Relaxed structures: Pnma GaO2H(100) on R-3m RbNdSe2(0001)

5 cells of GaO2H(100) on 4 of RbNdSe2(0001), with [001] along [11-20]; the film is strained by +1.4% and −3.0% in the plane and +0.7% along its normal. The learned potential PET-MAD placed the film on the substrate, for up to three pairs of terminations. DFT then relaxed up to 6 Å on each side of the interface, with the rest of the substrate held and the rest of the film rigid, and the same atoms of each slab alone.

The interface (40 Ga, 40 H, 12 Nd, 80 O, 12 Rb and 24 Se atoms), relaxed in r2SCAN+rVV10:
208
Lattice="-2.1719 3.7619 0 -13.0316 -7.5238 0 0 0 60.48" pbc="T T F"
Rb -10.888 -3.78 7.833
Rb -4.372 -0.018 7.833
Se -13.037 -5.018 9.902
Se -8.691 -5.016 9.87
Se -6.521 -1.257 9.902
Se -2.175 -1.254 9.87
Nd -10.88 -6.28 11.546
Nd -8.673 -2.499 11.52
Nd -4.364 -2.518 11.546
Nd -2.157 1.263 11.52
Se -10.86 -3.762 13.191
Se -6.516 -3.762 13.191
Se -4.344 0 13.191
Se 0 0 13.191
Rb -13.032 -5.016 15.542
Rb -8.688 -5.016 15.542
Rb -6.516 -1.254 15.542
Rb -2.172 -1.254 15.542
Se -10.86 -6.27 17.893
Se -8.688 -2.508 17.893
Se -4.344 -2.508 17.893
Se -2.172 1.254 17.893
Nd -10.86 -3.762 19.505
Nd -6.516 -3.762 19.505
Nd -4.344 0 19.505
Nd 0 0 19.505
Se -13.032 -5.016 21.116
Se -8.688 -5.016 21.116
Se -6.516 -1.254 21.116
Se -2.172 -1.254 21.116
Rb -10.86 -6.27 23.467
Rb -8.688 -2.508 23.467
Rb -4.344 -2.508 23.467
Rb -2.172 1.254 23.467
Se -13.015 -7.505 25.832
Se -10.887 -3.773 25.818
Se -6.511 -3.753 25.793
Se -4.352 0.001 25.804
Nd -8.675 -5.001 27.407
Nd -6.538 -1.259 27.425
Nd -2.158 -1.238 27.419
Nd -13.06 -5.021 27.483
Se -8.683 -2.501 28.99
Se -4.359 -2.505 29.014
Se -2.195 1.247 29.031
Se -10.854 -6.249 29.06
Rb -10.81 -3.689 31.112
Rb -4.399 -0.004 31.101
H -13.861 -6.083 33.943
O -14.346 -5.239 33.887
O -11.698 -3.805 33.941
O -9.134 -2.264 33.901
O -6.495 -0.745 33.904
O -3.884 0.713 33.942
H -8.645 -3.091 34.091
H -6.022 -1.583 34.096
H -11.229 -4.627 34.229
H -3.407 -0.104 34.229
Ga -13.443 -3.818 34.907
Ga -10.823 -2.309 34.931
Ga -8.217 -0.804 34.889
Ga -5.616 0.699 34.93
Ga -2.996 2.214 34.907
O -13.152 -7.306 35.347
O -10.548 -5.801 35.327
O -7.937 -4.301 35.333
O -5.332 -2.794 35.331
O -2.725 -1.286 35.327
O -12.907 -4.714 36.482
O -10.304 -3.212 36.494
O -7.701 -1.7 36.475
O -5.091 -0.204 36.494
O -2.492 1.304 36.483
Ga -13.665 -6.422 36.959
Ga -11.054 -4.923 36.971
Ga -8.444 -3.414 36.962
Ga -5.846 -1.913 36.961
Ga -3.233 -0.408 36.971
H -13.515 -3.668 37.486
H -10.901 -2.173 37.503
H -8.302 -0.663 37.478
H -5.692 0.834 37.502
H -3.088 2.348 37.49
O -11.813 -6.611 37.833
O -9.203 -5.114 37.835
O -6.599 -3.607 37.829
O -3.994 -2.106 37.834
O -1.392 -0.598 37.834
O -13.999 -5.837 38.903
O -11.393 -4.332 38.903
O -8.787 -2.828 38.903
O -6.18 -1.323 38.903
O -3.574 0.182 38.903
H -11.873 -3.524 39.277
H -9.267 -2.019 39.277
H -6.66 -0.515 39.277
H -4.054 0.99 39.277
H -1.448 2.495 39.277
Ga -12.143 -6.042 39.76
Ga -9.537 -4.537 39.76
Ga -6.931 -3.032 39.76
Ga -4.325 -1.528 39.76
Ga -1.718 -0.023 39.76
O -15.065 -3.987 40.278
O -12.458 -2.483 40.278
O -9.852 -0.978 40.278
O -7.246 0.527 40.278
O -4.639 2.032 40.278
O -12.676 -5.115 41.369
O -10.07 -3.61 41.369
O -7.464 -2.105 41.369
O -4.857 -0.601 41.369
O -2.251 0.904 41.369
Ga -14.532 -4.914 41.888
Ga -11.926 -3.409 41.888
Ga -9.32 -1.904 41.888
Ga -6.713 -0.4 41.888
Ga -4.107 1.105 41.888
H -12.097 -6.164 42.364
H -9.49 -4.659 42.364
H -6.884 -3.154 42.364
H -4.278 -1.649 42.364
H -1.671 -0.145 42.364
O -13.783 -3.205 42.741
O -11.177 -1.7 42.741
O -8.571 -0.196 42.741
O -5.965 1.309 42.741
O -3.358 2.814 42.741
O -14.198 -5.473 43.817
O -11.591 -3.968 43.817
O -8.985 -2.464 43.817
O -6.379 -0.959 43.817
O -3.772 0.546 43.817
H -13.715 -6.277 44.197
H -11.109 -4.772 44.197
H -8.502 -3.267 44.197
H -5.896 -1.763 44.197
H -3.29 -0.258 44.197
Ga -13.446 -3.771 44.671
Ga -10.84 -2.266 44.671
Ga -8.233 -0.761 44.671
Ga -5.627 0.743 44.671
Ga -3.021 2.248 44.671
O -13.129 -7.333 45.19
O -10.523 -5.828 45.19
O -7.917 -4.323 45.19
O -5.31 -2.819 45.19
O -2.704 -1.314 45.19
O -12.925 -4.706 46.279
O -10.318 -3.201 46.279
O -7.712 -1.696 46.279
O -5.106 -0.192 46.279
O -2.5 1.313 46.279
Ga -11.066 -4.908 46.801
Ga -8.459 -3.404 46.801
Ga -5.853 -1.899 46.801
Ga -3.247 -0.394 46.801
Ga -0.64 1.111 46.801
H -13.508 -3.664 47.288
H -10.902 -2.159 47.288
H -8.295 -0.655 47.288
H -5.689 0.85 47.288
H -3.083 2.355 47.288
O -11.818 -6.618 47.661
O -9.212 -5.113 47.661
O -6.606 -3.608 47.661
O -3.999 -2.103 47.661
O -1.393 -0.599 47.661
O -14.002 -5.838 48.729
O -11.395 -4.333 48.729
O -8.789 -2.829 48.729
O -6.183 -1.324 48.729
O -3.576 0.181 48.729
H -14.472 -5.019 49.081
H -11.866 -3.514 49.081
H -9.26 -2.01 49.081
H -6.653 -0.505 49.081
H -4.047 1 49.081
Ga -12.15 -6.032 49.597
Ga -9.544 -4.527 49.597
Ga -6.938 -3.022 49.597
Ga -4.332 -1.517 49.597
Ga -1.725 -0.013 49.597
O -15.07 -3.984 50.068
O -12.464 -2.479 50.068
O -9.858 -0.974 50.068
O -7.252 0.53 50.068
O -4.645 2.035 50.068
O -12.656 -5.159 51.231
O -10.049 -3.654 51.231
O -7.443 -2.15 51.231
O -4.837 -0.645 51.231
O -2.231 0.86 51.231
Ga -14.551 -4.887 51.643
Ga -11.944 -3.382 51.643
Ga -9.338 -1.878 51.643
Ga -6.732 -0.373 51.643
Ga -4.125 1.132 51.643
H -11.962 -6.366 52.441
H -9.355 -4.861 52.441
H -6.749 -3.356 52.441
H -4.143 -1.852 52.441
H -1.536 -0.347 52.441
O -13.652 -3.435 52.64
O -11.046 -1.93 52.64
O -8.439 -0.425 52.64
O -5.833 1.08 52.64
O -3.227 2.585 52.64

The strained slab of Pnma GaO2H(100) alone (40 Ga, 40 H and 80 O atoms), relaxed in r2SCAN+rVV10:
160
Lattice="-2.1719 3.7619 0 -13.0316 -7.5238 0 0 0 32" pbc="T T F"
O -14.33 -5.272 6.646
O -11.727 -3.762 6.646
O -9.125 -2.249 6.65
O -6.513 -0.745 6.648
O -3.904 0.75 6.646
H -13.848 -6.104 6.823
H -11.248 -4.595 6.824
H -8.641 -3.08 6.83
H -6.035 -1.579 6.828
H -3.423 -0.082 6.823
Ga -13.434 -3.817 7.635
Ga -10.828 -2.312 7.639
Ga -8.217 -0.806 7.64
Ga -5.61 0.7 7.638
Ga -3.005 2.204 7.636
O -13.155 -7.306 8.061
O -10.552 -5.803 8.059
O -7.94 -4.301 8.06
O -5.331 -2.792 8.06
O -2.728 -1.286 8.059
O -12.911 -4.713 9.209
O -10.303 -3.207 9.214
O -7.697 -1.701 9.216
O -5.09 -0.199 9.211
O -2.485 1.308 9.211
Ga -13.661 -6.423 9.685
Ga -11.055 -4.919 9.685
Ga -8.447 -3.414 9.685
Ga -5.84 -1.91 9.685
Ga -3.234 -0.404 9.686
H -13.513 -3.671 10.213
H -10.906 -2.166 10.211
H -8.298 -0.662 10.214
H -5.691 0.843 10.212
H -3.085 2.348 10.215
O -11.814 -6.613 10.556
O -9.205 -5.108 10.555
O -6.599 -3.604 10.556
O -3.991 -2.1 10.555
O -1.386 -0.594 10.556
O -14.001 -5.835 11.623
O -11.395 -4.33 11.623
O -8.788 -2.825 11.623
O -6.182 -1.32 11.623
O -3.576 0.184 11.623
H -11.875 -3.522 11.997
H -9.268 -2.017 11.997
H -6.662 -0.512 11.997
H -4.056 0.993 11.997
H -1.449 2.498 11.997
Ga -12.145 -6.039 12.48
Ga -9.539 -4.535 12.48
Ga -6.933 -3.03 12.48
Ga -4.326 -1.525 12.48
Ga -1.72 -0.02 12.48
O -15.066 -3.985 12.998
O -12.46 -2.48 12.998
O -9.854 -0.975 12.998
O -7.247 0.53 12.998
O -4.641 2.034 12.998
O -12.678 -5.112 14.088
O -10.072 -3.607 14.088
O -7.465 -2.103 14.088
O -4.859 -0.598 14.088
O -2.253 0.907 14.088
Ga -14.534 -4.911 14.607
Ga -11.928 -3.406 14.607
Ga -9.322 -1.902 14.607
Ga -6.715 -0.397 14.607
Ga -4.109 1.108 14.607
H -12.099 -6.161 15.084
H -9.492 -4.656 15.084
H -6.886 -3.152 15.084
H -4.28 -1.647 15.084
H -1.673 -0.142 15.084
O -13.785 -3.203 15.46
O -11.179 -1.698 15.46
O -8.573 -0.193 15.46
O -5.966 1.312 15.46
O -3.36 2.816 15.46
O -14.2 -5.471 16.537
O -11.593 -3.966 16.537
O -8.987 -2.461 16.537
O -6.381 -0.956 16.537
O -3.774 0.548 16.537
H -13.717 -6.274 16.917
H -11.111 -4.769 16.917
H -8.504 -3.265 16.917
H -5.898 -1.76 16.917
H -3.292 -0.255 16.917
Ga -13.448 -3.768 17.39
Ga -10.842 -2.264 17.39
Ga -8.235 -0.759 17.39
Ga -5.629 0.746 17.39
Ga -3.023 2.251 17.39
O -13.131 -7.33 17.91
O -10.525 -5.825 17.91
O -7.919 -4.321 17.91
O -5.312 -2.816 17.91
O -2.706 -1.311 17.91
O -12.927 -4.703 18.998
O -10.32 -3.199 18.998
O -7.714 -1.694 18.998
O -5.108 -0.189 18.998
O -2.501 1.316 18.998
Ga -11.068 -4.906 19.52
Ga -8.461 -3.401 19.52
Ga -5.855 -1.896 19.52
Ga -3.249 -0.391 19.52
Ga -0.642 1.113 19.52
H -13.51 -3.662 20.007
H -10.903 -2.157 20.007
H -8.297 -0.652 20.007
H -5.691 0.853 20.007
H -3.084 2.357 20.007
O -11.82 -6.615 20.381
O -9.214 -5.11 20.381
O -6.607 -3.605 20.381
O -4.001 -2.101 20.381
O -1.395 -0.596 20.381
O -14.003 -5.836 21.449
O -11.397 -4.331 21.449
O -8.791 -2.826 21.449
O -6.184 -1.321 21.449
O -3.578 0.183 21.449
H -14.474 -5.017 21.801
H -11.868 -3.512 21.801
H -9.262 -2.007 21.801
H -6.655 -0.502 21.801
H -4.049 1.003 21.801
Ga -12.152 -6.029 22.316
Ga -9.546 -4.524 22.316
Ga -6.94 -3.019 22.316
Ga -4.333 -1.515 22.316
Ga -1.727 -0.01 22.316
O -15.072 -3.981 22.788
O -12.466 -2.476 22.788
O -9.86 -0.972 22.788
O -7.253 0.533 22.788
O -4.647 2.038 22.788
O -12.658 -5.156 23.951
O -10.051 -3.652 23.951
O -7.445 -2.147 23.951
O -4.839 -0.642 23.951
O -2.232 0.863 23.951
Ga -14.552 -4.884 24.362
Ga -11.946 -3.38 24.362
Ga -9.34 -1.875 24.362
Ga -6.734 -0.37 24.362
Ga -4.127 1.135 24.362
H -11.963 -6.363 25.16
H -9.357 -4.858 25.16
H -6.751 -3.354 25.16
H -4.145 -1.849 25.16
H -1.538 -0.344 25.16
O -13.654 -3.432 25.36
O -11.048 -1.927 25.36
O -8.441 -0.422 25.36
O -5.835 1.083 25.36
O -3.229 2.587 25.36
